Relaxed structures from a DFT study of these cases:
- tricarbonyl(1,3-cyclohexadiene)ruthenium adsorbed on a full inhibitor layer of butanethiol (bound by BuSH → C4H9S* + ½ H2; 5.6 per nm²) on bare TiN(100)
- the reaction Ru(chd)(CO)3 → C9H7O3Ru* + H* (by C-H scission, on the surface's metal atoms; Ru(chd)(CO)3 = tricarbonyl(1,3-cyclohexadiene)ruthenium) at a full inhibitor layer of butanethiol (bound by BuSH → C4H9S* + ½ H2; 5.6 per nm²) on bare TiN(100)
- the reaction [C4H9S]* + Ru(chd)(CO)3 → [C4H9S]Ru(chd)(CO)2* + CO (Ru(chd)(CO)3 = tricarbonyl(1,3-cyclohexadiene)ruthenium) at a full inhibitor layer of butanethiol (bound by BuSH → C4H9S* + ½ H2; 5.6 per nm²) on bare TiN(100)
- the reaction Ru(chd)(CO)3 → Ru(chd)(CO)2* + CO* (Ru(chd)(CO)3 = tricarbonyl(1,3-cyclohexadiene)ruthenium) at a full inhibitor layer of butanethiol (bound by BuSH → C4H9S* + ½ H2; 5.6 per nm²) on bare TiN(100)
- tricarbonyl(1,3-cyclohexadiene)ruthenium adsorbed on a full inhibitor layer of butanethiol (bound by BuSH → C4H9S* + ½ H2; 5.6 per nm²), less one molecule per cell, on bare TiN(100)
- the reaction Ru(chd)(CO)3 → Ru(chd)(CO)2* + CO* (Ru(chd)(CO)3 = tricarbonyl(1,3-cyclohexadiene)ruthenium) at a full inhibitor layer of butanethiol (bound by BuSH → C4H9S* + ½ H2; 5.6 per nm²), less one molecule per cell, on bare TiN(100)
- the reaction [C4H9S]* + Ru(chd)(CO)3 → [C4H9S]Ru(chd)(CO)2* + CO (Ru(chd)(CO)3 = tricarbonyl(1,3-cyclohexadiene)ruthenium) at a full inhibitor layer of butanethiol (bound by BuSH → C4H9S* + ½ H2; 5.6 per nm²), less one molecule per cell, on bare TiN(100)
- the reaction Ru(chd)(CO)3 → C9H7O3Ru* + H* (by C-H scission, on the surface's metal atoms; Ru(chd)(CO)3 = tricarbonyl(1,3-cyclohexadiene)ruthenium) at a full inhibitor layer of butanethiol (bound by BuSH → C4H9S* + ½ H2; 5.6 per nm²), less one molecule per cell, on bare TiN(100)

They can include metastable forms and reference structures, such as a clean host or a free molecule. Learned potentials proposed many of the starting structures, and made any amorphous part.

A slab (C45H89N80O3RuS9Ti80), relaxed in r2SCAN+rVV10 with the first 80 atoms held:
307
Lattice="13.3585 0 0 0 13.3585 0 0 0 32.5" pbc="T T F"
N 0 0 6
N 6.679 0 6
Ti 4.676 0.668 6
Ti 11.355 0.668 6
N 2.672 1.336 6
N 9.351 1.336 6
Ti 0.668 2.004 6
Ti 7.347 2.004 6
N 5.343 2.672 6
N 12.023 2.672 6
Ti 3.34 3.34 6
Ti 10.019 3.34 6
N 1.336 4.008 6
N 8.015 4.008 6
Ti 6.011 4.676 6
Ti 12.691 4.676 6
N 4.008 5.343 6
N 10.687 5.343 6
Ti 2.004 6.011 6
Ti 8.683 6.011 6
N 0 6.679 6
N 6.679 6.679 6
Ti 4.676 7.347 6
Ti 11.355 7.347 6
N 2.672 8.015 6
N 9.351 8.015 6
Ti 0.668 8.683 6
Ti 7.347 8.683 6
N 5.343 9.351 6
N 12.023 9.351 6
Ti 3.34 10.019 6
Ti 10.019 10.019 6
N 1.336 10.687 6
N 8.015 10.687 6
Ti 6.011 11.355 6
Ti 12.691 11.355 6
N 4.008 12.023 6
N 10.687 12.023 6
Ti 2.004 12.691 6
Ti 8.683 12.691 6
Ti 0 0 8.112
Ti 6.679 0 8.112
N 4.676 0.668 8.112
N 11.355 0.668 8.112
Ti 2.672 1.336 8.112
Ti 9.351 1.336 8.112
N 0.668 2.004 8.112
N 7.347 2.004 8.112
Ti 5.343 2.672 8.112
Ti 12.023 2.672 8.112
N 3.34 3.34 8.112
N 10.019 3.34 8.112
Ti 1.336 4.008 8.112
Ti 8.015 4.008 8.112
N 6.011 4.676 8.112
N 12.691 4.676 8.112
Ti 4.008 5.343 8.112
Ti 10.687 5.343 8.112
N 2.004 6.011 8.112
N 8.683 6.011 8.112
Ti 0 6.679 8.112
Ti 6.679 6.679 8.112
N 4.676 7.347 8.112
N 11.355 7.347 8.112
Ti 2.672 8.015 8.112
Ti 9.351 8.015 8.112
N 0.668 8.683 8.112
N 7.347 8.683 8.112
Ti 5.343 9.351 8.112
Ti 12.023 9.351 8.112
N 3.34 10.019 8.112
N 10.019 10.019 8.112
Ti 1.336 10.687 8.112
Ti 8.015 10.687 8.112
N 6.011 11.355 8.112
N 12.691 11.355 8.112
Ti 4.008 12.023 8.112
Ti 10.687 12.023 8.112
N 2.004 12.691 8.112
N 8.683 12.691 8.112
Ti 4.69 0.654 10.212
Ti 11.373 0.676 10.225
N 2.67 1.338 10.237
Ti 0.634 1.996 10.221
Ti 7.359 2.023 10.241
Ti 10.036 3.313 10.249
Ti 3.354 3.355 10.247
N 1.335 4.003 10.25
Ti 5.999 4.664 10.237
Ti 12.689 4.676 10.219
N 10.681 5.343 10.24
Ti 1.987 6.019 10.224
Ti 8.669 6.02 10.213
Ti 4.687 7.336 10.235
Ti 11.342 7.366 10.22
Ti 0.676 8.691 10.222
Ti 7.33 8.677 10.233
Ti 3.33 10 10.23
Ti 10.024 10.029 10.221
Ti 6.025 11.356 10.222
Ti 12.676 11.351 10.237
Ti 2.014 12.671 10.208
Ti 8.675 12.696 10.245
N 6.684 0.011 10.268
N 9.359 1.329 10.279
N 5.345 2.665 10.269
N 12.023 2.678 10.253
N 8.02 4.013 10.278
N 3.997 5.347 10.273
N 6.676 6.668 10.272
N 13.345 6.688 10.261
N 2.675 8.003 10.27
N 9.339 8.028 10.261
N 12.025 9.35 10.266
N 5.336 9.353 10.268
N 1.329 10.688 10.263
N 8.019 10.681 10.269
N 4.015 12.005 10.258
N 10.682 12.035 10.271
N 0.011 13.346 10.273
N 4.619 0.62 12.234
N 11.432 0.686 12.241
Ti 2.681 1.337 12.217
Ti 10.684 5.344 12.225
N 8.729 6.051 12.246
N 2.072 12.704 12.235
N 0.697 1.984 12.342
N 7.418 2.035 12.301
Ti 1.315 4.011 12.256
N 5.944 4.64 12.301
N 12.68 4.72 12.312
N 1.92 5.988 12.28
N 11.28 7.333 12.274
N 4.727 7.372 12.273
N 0.72 8.71 12.26
N 7.278 8.651 12.293
N 3.273 9.981 12.289
N 10.074 10.053 12.256
N 12.624 11.327 12.298
N 6.068 11.383 12.256
N 8.611 12.661 12.292
Ti 6.662 0.036 12.366
Ti 9.381 1.326 12.387
Ti 5.345 2.664 12.381
N 3.331 3.334 12.426
N 10.028 3.343 12.406
Ti 8.023 4.023 12.394
Ti 3.988 5.342 12.388
Ti 6.697 6.644 12.377
Ti 13.334 6.708 12.367
Ti 2.682 7.977 12.368
Ti 9.33 8.052 12.37
Ti 12.034 9.327 12.366
Ti 5.335 9.365 12.379
Ti 1.33 10.707 12.374
Ti 8.025 10.673 12.372
Ti 4.028 11.978 12.356
Ti 10.678 12.045 12.385
Ti 0.03 13.325 12.381
Ti 12.068 2.67 12.466
S 10.239 0.084 14.502
S 6.01 1.456 14.525
S 7.663 5.388 14.545
S 3.6 6.669 14.531
S 12.951 8.045 14.519
S 8.938 9.442 14.519
S 4.935 10.764 14.518
S 0.953 12.101 14.5
H 3.88 0.342 14.616
S 12.548 2.782 14.798
H 10.901 4.529 15.135
H 1.422 5.804 15.143
H 10.76 7.217 15.136
H 8.017 12.676 15.109
H 3.442 2.79 15.169
H 10.195 2.918 15.234
H 5.517 4.53 15.224
H 6.756 8.639 15.178
H 2.763 9.925 15.178
H 12.114 11.356 15.172
C 4.484 0.907 15.341
C 11.054 3.521 15.543
C 8.963 12.833 15.64
H 1.694 1.179 15.749
C 6.472 4.687 15.734
C 2.377 5.939 15.668
C 11.716 7.342 15.659
C 7.713 8.78 15.693
C 3.72 10.079 15.69
C 13.073 11.496 15.685
C 3.665 2.04 15.941
H 6.849 3.703 16.026
H 2.746 4.95 15.952
H 12.071 6.351 15.958
H 8.066 7.791 15.995
H 4.088 9.094 15.989
H 0.048 10.512 16.024
H 9.297 11.858 16
H 4.77 0.191 16.113
H 8.361 1.388 16.401
H 12.582 0.076 16.473
C 2.367 1.509 16.547
H 5.878 6.544 16.633
H 1.8 7.791 16.582
H 11.142 9.206 16.55
H 7.131 10.654 16.566
H 3.099 11.934 16.563
H 4.261 2.55 16.704
C 8.792 0.458 16.788
H 1.326 3.384 16.848
C 12.933 12.466 16.85
C 6.295 5.582 16.949
C 2.2 6.821 16.897
C 11.549 8.243 16.876
C 7.554 9.699 16.896
C 3.553 10.995 16.893
H 2.596 0.614 17.133
C 11.126 3.578 17.06
H 9.781 0.711 17.19
H 9.567 5.046 17.233
H 9.007 3.395 17.348
H 3.186 7.015 17.337
H 12.538 8.447 17.303
H 8.545 9.92 17.311
H 4.541 11.247 17.297
H 0.563 12.639 17.29
C 1.653 2.518 17.426
H 11.362 2.578 17.443
H 11.953 4.228 17.373
H 7.277 5.791 17.392
H 0.298 6.031 17.524
H 9.66 7.444 17.529
H 10.994 11.787 17.495
H 6.916 13.06 17.525
H 4.397 4.786 17.583
H 5.686 8.876 17.575
H 1.702 10.155 17.603
C 9.813 4.069 17.661
H 0.757 2.085 17.88
C 10.656 7.633 17.948
C 11.989 11.946 17.928
C 7.92 13.27 17.911
C 5.393 4.957 18.009
C 1.291 6.205 17.955
C 6.679 9.094 17.987
C 2.701 10.378 17.997
H 2.313 2.867 18.227
H 1.674 5.219 18.233
H 11.058 6.654 18.232
H 8.328 12.31 18.247
H 5.782 3.967 18.281
H 7.097 8.128 18.291
H 3.132 9.415 18.295
H 12.332 10.962 18.269
O 4.678 0.777 18.572
H 11.555 0.527 18.8
H 7.4 1.827 18.795
H 10.141 9.5 18.929
H 6.126 10.969 18.938
H 2.167 12.258 18.948
H 4.879 6.811 19.015
H 0.799 8.071 18.955
C 7.839 0.87 19.091
C 11.892 12.894 19.116
C 9.848 4.149 19.18
C 1.171 7.073 19.201
C 10.539 8.514 19.184
C 6.545 9.996 19.207
C 2.587 11.284 19.218
C 5.279 5.822 19.257
H 8.836 1.074 19.49
H 10.62 4.844 19.523
C 4.436 1.17 19.622
H 10.07 3.173 19.618
H 8.891 4.483 19.589
H 11.518 8.667 19.648
H 12.869 13.015 19.593
H 6.256 5.967 19.724
H 2.145 7.198 19.683
H 7.52 10.176 19.668
H 3.57 11.464 19.661
H 7.233 0.461 19.904
H 0.489 6.632 19.932
H 9.879 8.07 19.932
H 11.193 12.528 19.871
H 4.623 5.365 20
H 5.897 9.55 19.965
H 1.948 10.844 19.987
H 2.711 3.888 20.062
H 1.406 1.777 20.398
C 2.716 3.44 21.051
C 1.979 2.224 21.202
Ru 4.11 1.727 21.419
C 5.641 2.848 21.627
O 6.524 3.567 21.753
H 3.581 5.142 22.02
C 4.845 0.083 22.053
C 2.782 4.421 22.202
H 1.85 4.999 22.225
C 2.173 1.555 22.435
O 5.282 12.462 22.456
H 1.745 0.577 22.618
C 3.086 2.198 23.335
C 3.001 3.696 23.538
H 3.916 4.045 24.02
H 3.372 1.628 24.214
H 2.183 3.917 24.235

A slab (C45H89N80O3RuS9Ti80), relaxed in r2SCAN+rVV10 with the first 80 atoms held:
307
Lattice="13.3585 0 0 0 13.3585 0 0 0 32.5" pbc="T T F"
N 0 0 6
N 6.679 0 6
Ti 4.676 0.668 6
Ti 11.355 0.668 6
N 2.672 1.336 6
N 9.351 1.336 6
Ti 0.668 2.004 6
Ti 7.347 2.004 6
N 5.343 2.672 6
N 12.023 2.672 6
Ti 3.34 3.34 6
Ti 10.019 3.34 6
N 1.336 4.008 6
N 8.015 4.008 6
Ti 6.011 4.676 6
Ti 12.691 4.676 6
N 4.008 5.343 6
N 10.687 5.343 6
Ti 2.004 6.011 6
Ti 8.683 6.011 6
N 0 6.679 6
N 6.679 6.679 6
Ti 4.676 7.347 6
Ti 11.355 7.347 6
N 2.672 8.015 6
N 9.351 8.015 6
Ti 0.668 8.683 6
Ti 7.347 8.683 6
N 5.343 9.351 6
N 12.023 9.351 6
Ti 3.34 10.019 6
Ti 10.019 10.019 6
N 1.336 10.687 6
N 8.015 10.687 6
Ti 6.011 11.355 6
Ti 12.691 11.355 6
N 4.008 12.023 6
N 10.687 12.023 6
Ti 2.004 12.691 6
Ti 8.683 12.691 6
Ti 0 0 8.112
Ti 6.679 0 8.112
N 4.676 0.668 8.112
N 11.355 0.668 8.112
Ti 2.672 1.336 8.112
Ti 9.351 1.336 8.112
N 0.668 2.004 8.112
N 7.347 2.004 8.112
Ti 5.343 2.672 8.112
Ti 12.023 2.672 8.112
N 3.34 3.34 8.112
N 10.019 3.34 8.112
Ti 1.336 4.008 8.112
Ti 8.015 4.008 8.112
N 6.011 4.676 8.112
N 12.691 4.676 8.112
Ti 4.008 5.343 8.112
Ti 10.687 5.343 8.112
N 2.004 6.011 8.112
N 8.683 6.011 8.112
Ti 0 6.679 8.112
Ti 6.679 6.679 8.112
N 4.676 7.347 8.112
N 11.355 7.347 8.112
Ti 2.672 8.015 8.112
Ti 9.351 8.015 8.112
N 0.668 8.683 8.112
N 7.347 8.683 8.112
Ti 5.343 9.351 8.112
Ti 12.023 9.351 8.112
N 3.34 10.019 8.112
N 10.019 10.019 8.112
Ti 1.336 10.687 8.112
Ti 8.015 10.687 8.112
N 6.011 11.355 8.112
N 12.691 11.355 8.112
Ti 4.008 12.023 8.112
Ti 10.687 12.023 8.112
N 2.004 12.691 8.112
N 8.683 12.691 8.112
Ti 4.689 0.653 10.213
Ti 11.373 0.677 10.226
N 2.669 1.338 10.237
Ti 0.632 1.997 10.22
Ti 7.36 2.023 10.242
Ti 10.036 3.313 10.25
Ti 3.355 3.355 10.245
N 1.335 4.003 10.248
Ti 6 4.662 10.235
Ti 12.688 4.676 10.219
N 10.681 5.343 10.24
Ti 1.987 6.019 10.221
Ti 8.669 6.019 10.213
Ti 4.688 7.337 10.237
Ti 11.342 7.366 10.219
Ti 0.676 8.693 10.223
Ti 7.33 8.677 10.233
Ti 3.33 10.001 10.231
Ti 10.025 10.03 10.22
Ti 6.025 11.356 10.223
Ti 12.676 11.353 10.236
Ti 2.014 12.671 10.208
Ti 8.676 12.697 10.245
N 6.684 0.01 10.268
N 9.359 1.329 10.279
N 5.345 2.663 10.269
N 12.023 2.678 10.254
N 8.021 4.012 10.278
N 3.998 5.347 10.269
N 6.676 6.668 10.272
N 13.345 6.689 10.26
N 2.676 8.003 10.27
N 9.339 8.028 10.26
N 5.336 9.353 10.268
N 12.026 9.351 10.266
N 1.329 10.689 10.265
N 8.019 10.682 10.269
N 4.015 12.005 10.259
N 10.683 12.035 10.271
N 0.01 13.347 10.273
N 4.614 0.618 12.24
N 11.431 0.687 12.243
Ti 2.679 1.338 12.217
Ti 10.684 5.343 12.225
N 8.73 6.051 12.246
N 2.071 12.705 12.234
N 0.696 1.987 12.34
N 7.418 2.035 12.301
Ti 1.315 4.014 12.253
N 5.945 4.638 12.301
N 12.681 4.72 12.315
N 1.918 5.989 12.269
N 11.279 7.333 12.269
N 4.727 7.373 12.282
N 0.721 8.711 12.261
N 7.278 8.651 12.291
N 3.273 9.981 12.286
N 10.075 10.054 12.255
N 12.627 11.329 12.302
N 6.067 11.383 12.262
N 8.613 12.661 12.291
Ti 6.662 0.032 12.367
Ti 9.383 1.325 12.387
Ti 5.344 2.66 12.38
N 3.331 3.334 12.421
N 10.029 3.343 12.408
Ti 8.022 4.024 12.395
Ti 3.994 5.338 12.384
Ti 6.697 6.646 12.376
Ti 13.331 6.711 12.365
Ti 2.682 7.974 12.362
Ti 9.331 8.052 12.367
Ti 12.036 9.329 12.366
Ti 5.335 9.367 12.38
Ti 1.329 10.712 12.375
Ti 8.025 10.673 12.371
Ti 4.028 11.979 12.357
Ti 10.679 12.045 12.386
Ti 0.028 13.328 12.384
Ti 12.071 2.671 12.477
S 10.234 0.07 14.51
S 6.028 1.439 14.517
S 7.667 5.39 14.546
S 3.57 6.591 14.53
S 12.927 8.051 14.514
S 8.936 9.442 14.513
S 4.908 10.746 14.527
S 0.951 12.139 14.51
H 3.924 0.266 14.746
S 12.556 2.767 14.811
H 1.374 5.677 14.954
H 8.023 12.588 15.016
H 3.313 2.63 15.061
H 10.705 7.277 15.081
H 2.733 9.854 15.089
H 10.193 2.881 15.214
H 5.522 4.525 15.199
H 10.895 4.496 15.181
H 6.758 8.625 15.163
H 12.123 11.355 15.167
C 4.535 0.9 15.402
C 2.298 5.77 15.54
C 11.045 3.475 15.555
C 11.659 7.349 15.617
C 3.671 10.002 15.637
C 8.926 12.806 15.6
C 6.467 4.691 15.726
C 7.713 8.769 15.682
C 13.07 11.523 15.691
H 2.648 4.758 15.767
C 3.724 2.081 15.919
H 11.975 6.335 15.878
H 4.045 9.01 15.904
H 6.847 3.713 16.031
H 8.071 7.781 15.98
H 0.063 10.551 16.045
H 9.273 11.858 16.015
H 4.869 0.256 16.218
H 8.271 1.385 16.221
H 1.963 0.925 16.374
H 4.395 2.776 16.433
H 12.518 0.095 16.455
H 5.864 6.558 16.595
H 1.679 7.548 16.56
H 11.103 9.182 16.579
H 7.117 10.634 16.558
H 2.934 11.775 16.605
C 8.62 0.46 16.691
C 2.036 6.547 16.82
C 12.884 12.497 16.845
C 2.599 1.668 16.866
C 6.258 5.594 16.931
C 11.511 8.206 16.866
C 7.542 9.681 16.887
C 3.435 10.841 16.885
H 1.954 2.537 17.043
C 11.094 3.477 17.074
H 6.721 12.903 17.099
H 9.54 0.705 17.234
H 0.065 5.79 17.193
H 9.537 4.946 17.265
H 12.505 8.395 17.288
H 8.527 9.904 17.315
H 4.4 11.117 17.326
H 0.5 12.698 17.307
H 11.314 2.461 17.422
H 8.972 3.294 17.358
H 11.923 4.105 17.423
H 7.226 5.793 17.408
H 2.979 6.68 17.361
H 10.959 11.742 17.447
H 4.334 4.805 17.482
H 9.633 7.375 17.513
H 5.671 8.842 17.534
H 1.652 9.785 17.465
C 9.78 3.961 17.678
C 1.021 5.855 17.72
C 7.561 13.318 17.668
H 1.333 4.818 17.894
C 10.631 7.561 17.928
C 2.603 10.088 17.919
C 11.93 11.959 17.907
H 6.592 1.859 18.006
C 5.307 4.982 17.956
C 6.655 9.065 17.963
H 3.698 0.215 18.07
C 3.119 1.133 18.195
H 11.043 6.578 18.182
H 3.12 9.156 18.181
H 5.683 3.998 18.26
H 7.076 8.101 18.269
H 12.31 11.002 18.285
H 7.969 12.487 18.254
C 7.061 1.061 18.59
H 11.341 0.525 18.718
H 3.773 1.863 18.681
H 2.304 0.907 18.886
H 4.736 6.845 18.917
H 0.561 7.618 18.898
H 6.06 10.926 18.915
H 10.112 9.398 18.961
H 1.767 11.802 18.954
C 0.832 6.569 19.05
C 11.751 12.931 19.065
H 7.884 1.507 19.156
C 9.826 4.023 19.197
C 5.124 5.859 19.188
C 10.52 8.41 19.188
C 6.495 9.96 19.184
C 2.335 10.897 19.18
H 6.324 0.693 19.307
H 0.159 2.142 19.36
H 10.603 4.714 19.537
H 12.711 13.138 19.543
H 10.054 3.042 19.623
H 2.289 3.5 19.637
H 8.874 4.356 19.618
H 0.044 6.102 19.645
H 1.752 6.55 19.641
H 11.501 8.559 19.646
H 6.074 6.013 19.705
H 7.462 10.156 19.655
H 3.269 11.206 19.657
H 11.08 12.534 19.83
H 4.426 5.41 19.899
H 9.871 7.942 19.931
H 5.847 9.5 19.934
H 1.762 10.323 19.911
C 0.339 2.734 20.25
C 1.519 3.501 20.4
H 12.027 2 21.382
C 12.853 2.705 21.41
H 11.842 4.582 21.601
O 4.505 1.338 21.672
C 1.689 4.127 21.675
O 0.739 12.323 21.736
C 1.038 0.071 21.772
C 3.382 1.54 21.783
Ru 1.509 1.917 21.924
H 2.659 4.576 21.865
H 0.404 5.815 21.946
C 12.583 3.995 22.159
C 0.517 4.803 22.352
H 12.126 3.763 23.122
H 0.739 4.926 23.414
C 1.337 2.043 23.818
O 1.202 2.193 24.946

A slab (C45H89N80O3RuS9Ti80), relaxed in r2SCAN+rVV10 with the first 80 atoms held:
307
Lattice="13.3585 0 0 0 13.3585 0 0 0 32.5" pbc="T T F"
N 0 0 6
N 6.679 0 6
Ti 4.676 0.668 6
Ti 11.355 0.668 6
N 2.672 1.336 6
N 9.351 1.336 6
Ti 0.668 2.004 6
Ti 7.347 2.004 6
N 5.343 2.672 6
N 12.023 2.672 6
Ti 3.34 3.34 6
Ti 10.019 3.34 6
N 1.336 4.008 6
N 8.015 4.008 6
Ti 6.011 4.676 6
Ti 12.691 4.676 6
N 4.008 5.343 6
N 10.687 5.343 6
Ti 2.004 6.011 6
Ti 8.683 6.011 6
N 0 6.679 6
N 6.679 6.679 6
Ti 4.676 7.347 6
Ti 11.355 7.347 6
N 2.672 8.015 6
N 9.351 8.015 6
Ti 0.668 8.683 6
Ti 7.347 8.683 6
N 5.343 9.351 6
N 12.023 9.351 6
Ti 3.34 10.019 6
Ti 10.019 10.019 6
N 1.336 10.687 6
N 8.015 10.687 6
Ti 6.011 11.355 6
Ti 12.691 11.355 6
N 4.008 12.023 6
N 10.687 12.023 6
Ti 2.004 12.691 6
Ti 8.683 12.691 6
Ti 0 0 8.112
Ti 6.679 0 8.112
N 4.676 0.668 8.112
N 11.355 0.668 8.112
Ti 2.672 1.336 8.112
Ti 9.351 1.336 8.112
N 0.668 2.004 8.112
N 7.347 2.004 8.112
Ti 5.343 2.672 8.112
Ti 12.023 2.672 8.112
N 3.34 3.34 8.112
N 10.019 3.34 8.112
Ti 1.336 4.008 8.112
Ti 8.015 4.008 8.112
N 6.011 4.676 8.112
N 12.691 4.676 8.112
Ti 4.008 5.343 8.112
Ti 10.687 5.343 8.112
N 2.004 6.011 8.112
N 8.683 6.011 8.112
Ti 0 6.679 8.112
Ti 6.679 6.679 8.112
N 4.676 7.347 8.112
N 11.355 7.347 8.112
Ti 2.672 8.015 8.112
Ti 9.351 8.015 8.112
N 0.668 8.683 8.112
N 7.347 8.683 8.112
Ti 5.343 9.351 8.112
Ti 12.023 9.351 8.112
N 3.34 10.019 8.112
N 10.019 10.019 8.112
Ti 1.336 10.687 8.112
Ti 8.015 10.687 8.112
N 6.011 11.355 8.112
N 12.691 11.355 8.112
Ti 4.008 12.023 8.112
Ti 10.687 12.023 8.112
N 2.004 12.691 8.112
N 8.683 12.691 8.112
Ti 4.696 0.659 10.208
Ti 11.369 0.674 10.231
N 2.68 1.338 10.226
Ti 0.655 2.002 10.194
Ti 3.347 3.363 10.245
Ti 6.01 4.656 10.242
Ti 12.681 4.687 10.233
Ti 1.981 6.002 10.233
Ti 8.689 6.005 10.24
Ti 4.67 7.346 10.224
Ti 11.33 7.354 10.228
Ti 0.674 8.692 10.215
Ti 7.337 8.686 10.226
Ti 3.328 10.006 10.222
Ti 10.028 10.029 10.227
Ti 6.029 11.356 10.219
Ti 12.675 11.351 10.228
Ti 2.012 12.67 10.195
Ti 8.675 12.693 10.245
N 6.686 0.012 10.269
N 9.363 1.333 10.288
Ti 7.372 2.021 10.252
N 5.348 2.666 10.273
N 12.023 2.68 10.273
Ti 10.017 3.337 10.266
N 1.33 4.005 10.268
N 8.018 4.012 10.284
N 4 5.349 10.277
N 10.681 5.342 10.254
N 6.676 6.672 10.256
N 13.343 6.691 10.267
N 2.668 8.002 10.261
N 9.338 8.023 10.267
N 12.022 9.348 10.266
N 5.336 9.355 10.26
N 1.328 10.689 10.259
N 8.023 10.682 10.269
N 4.019 12.007 10.252
N 10.682 12.035 10.272
N 0.007 13.345 10.261
N 4.613 0.617 12.227
Ti 2.692 1.335 12.209
N 0.706 1.946 12.187
N 4.721 7.383 12.249
N 0.722 8.716 12.231
N 2.076 12.704 12.205
N 11.445 0.692 12.275
N 7.414 2.022 12.312
N 5.971 4.669 12.345
N 12.675 4.728 12.293
Ti 10.677 5.342 12.329
N 1.911 5.98 12.286
N 8.686 6.037 12.338
Ti 6.683 6.669 12.275
N 11.286 7.349 12.276
N 7.275 8.662 12.275
N 3.271 9.984 12.285
N 10.073 10.054 12.277
N 12.636 11.332 12.305
N 6.069 11.382 12.253
Ti 4.028 11.977 12.343
N 8.616 12.657 12.291
Ti 6.66 0.031 12.368
Ti 9.393 1.324 12.404
Ti 5.351 2.664 12.376
Ti 12.076 2.679 12.371
N 3.336 3.335 12.423
N 10.039 3.326 12.417
Ti 1.308 4.002 12.373
Ti 7.996 4.016 12.428
Ti 3.978 5.348 12.379
Ti 13.33 6.717 12.357
Ti 2.683 7.995 12.36
Ti 9.334 8.037 12.38
Ti 12.03 9.346 12.38
Ti 5.329 9.376 12.369
Ti 1.331 10.715 12.369
Ti 8.027 10.657 12.366
Ti 10.686 12.053 12.382
Ti 0.031 13.324 12.374
S 10.218 0.063 14.536
S 5.93 1.424 14.517
S 0.32 2.819 14.495
O 10.882 5.351 14.475
S 3.546 6.78 14.475
S 13.015 8.267 14.513
S 8.913 9.32 14.543
S 4.933 10.747 14.51
S 1.049 12.226 14.481
H 3.517 1.461 14.708
S 7.527 4.855 14.938
H 5.155 4.516 14.991
H 1.318 6.087 15.073
H 6.727 8.419 15.054
H 2.715 10.023 15.145
H 8.443 11.893 15.139
H 4.191 13.212 15.059
C 4.317 0.924 15.236
H 12.29 11.527 15.412
C 10.318 5.049 15.469
H 10.876 7.716 15.486
C 2.275 6.13 15.603
C 7.657 8.552 15.622
C 8.888 12.773 15.611
H 8.109 0.172 15.672
C 3.685 10.076 15.652
C 5.937 4.464 15.754
C 13.3 11.669 15.807
H 2.561 5.107 15.857
H 8.022 7.556 15.891
C 11.9 7.763 15.859
H 3.986 9.053 15.882
H 5.987 3.43 16.093
C 13.32 3.495 16.149
H 13.289 4.586 16.148
H 0.313 10.691 16.118
H 8.052 1.983 16.244
H 12.195 6.755 16.158
H 10.589 2.028 16.376
H 12.324 3.136 16.4
H 5.31 6.376 16.503
H 1.771 7.982 16.544
H 7.049 10.386 16.543
H 12.736 0.187 16.697
C 4.198 1.221 16.725
H 3.19 11.903 16.67
Ru 9.185 4.488 16.793
C 2.177 7.011 16.843
H 11.623 9.69 16.757
H 1.18 1.895 16.875
H 4.125 2.301 16.888
C 5.666 5.422 16.902
C 7.412 9.403 16.86
C 3.603 10.918 16.916
H 1.954 3.452 16.958
H 9.834 11.406 16.972
C 9.43 12.425 16.997
C 13.302 12.648 16.977
H 3.242 0.8 17.063
C 8.567 2.431 17.085
C 9.98 2.503 17.138
C 0.998 2.944 17.125
C 11.983 8.7 17.051
H 6.266 1.13 17.246
H 3.187 7.199 17.222
H 0.972 12.979 17.171
H 10.268 13.087 17.238
H 5.438 8.699 17.343
H 4.617 11.085 17.293
H 5.464 12.947 17.284
H 6.611 5.627 17.404
H 13.028 8.821 17.356
H 8.365 9.567 17.377
C 5.338 0.643 17.546
H 3.682 4.838 17.55
H 0.31 6.252 17.611
H 1.767 10.066 17.642
C 6.417 8.771 17.827
H 7.494 11.982 17.837
H 10.103 8.162 17.888
H 6.805 3.261 17.967
C 4.695 4.892 17.953
C 1.336 6.408 17.961
H 6.726 7.747 18.041
C 2.775 10.272 18.017
H 11.744 11.614 18.033
H 8.066 0.244 18.147
C 7.878 3.184 18.079
H 11.52 3.65 18.123
C 8.859 5.859 18.053
C 8.384 12.558 18.099
C 10.472 3.388 18.16
H 4.959 3.862 18.216
H 1.729 5.417 18.201
C 11.148 8.17 18.206
C 12.731 12.027 18.246
H 3.209 9.299 18.268
H 11.41 7.121 18.391
H 13.353 11.175 18.539
C 0.617 3.029 18.6
H 13.13 2.362 18.786
H 0.272 4.037 18.854
C 5.145 0.791 19.047
O 8.699 6.488 19.01
H 4.492 6.788 18.993
H 0.932 8.254 19.035
H 6.023 10.577 18.982
H 2.275 12.114 19.048
C 6.299 9.531 19.141
H 11.943 0.468 19.155
C 4.718 5.742 19.217
C 1.314 7.251 19.23
H 2.139 1.634 19.258
H 5.059 1.842 19.336
C 2.697 11.13 19.271
H 4.238 0.285 19.383
H 2.626 3.32 19.366
H 11.013 10.009 19.35
C 12.629 13.01 19.401
C 1.781 2.639 19.499
C 8.372 3.161 19.509
C 11.278 8.962 19.498
H 9.173 11.068 19.463
C 8.899 12.125 19.462
H 0.242 0.095 19.634
H 5.988 0.365 19.597
C 9.898 3.314 19.557
H 2.317 7.357 19.65
H 5.71 5.719 19.676
H 7.25 9.52 19.679
H 3.69 11.285 19.699
H 9.784 12.699 19.747
H 5.544 9.084 19.793
H 12.301 8.937 19.882
H 8.061 2.216 19.972
H 3.993 5.393 19.956
H 0.678 6.795 19.992
H 2.07 10.667 20.036
H 10.359 2.474 20.092
H 7.885 3.956 20.079
H 10.177 4.217 20.106
H 8.143 12.267 20.237
H 10.621 8.556 20.27
H 12.259 12.525 20.306
H 1.501 2.65 20.554
O 0.665 9.087 24.24
C 1.34 8.741 25.072
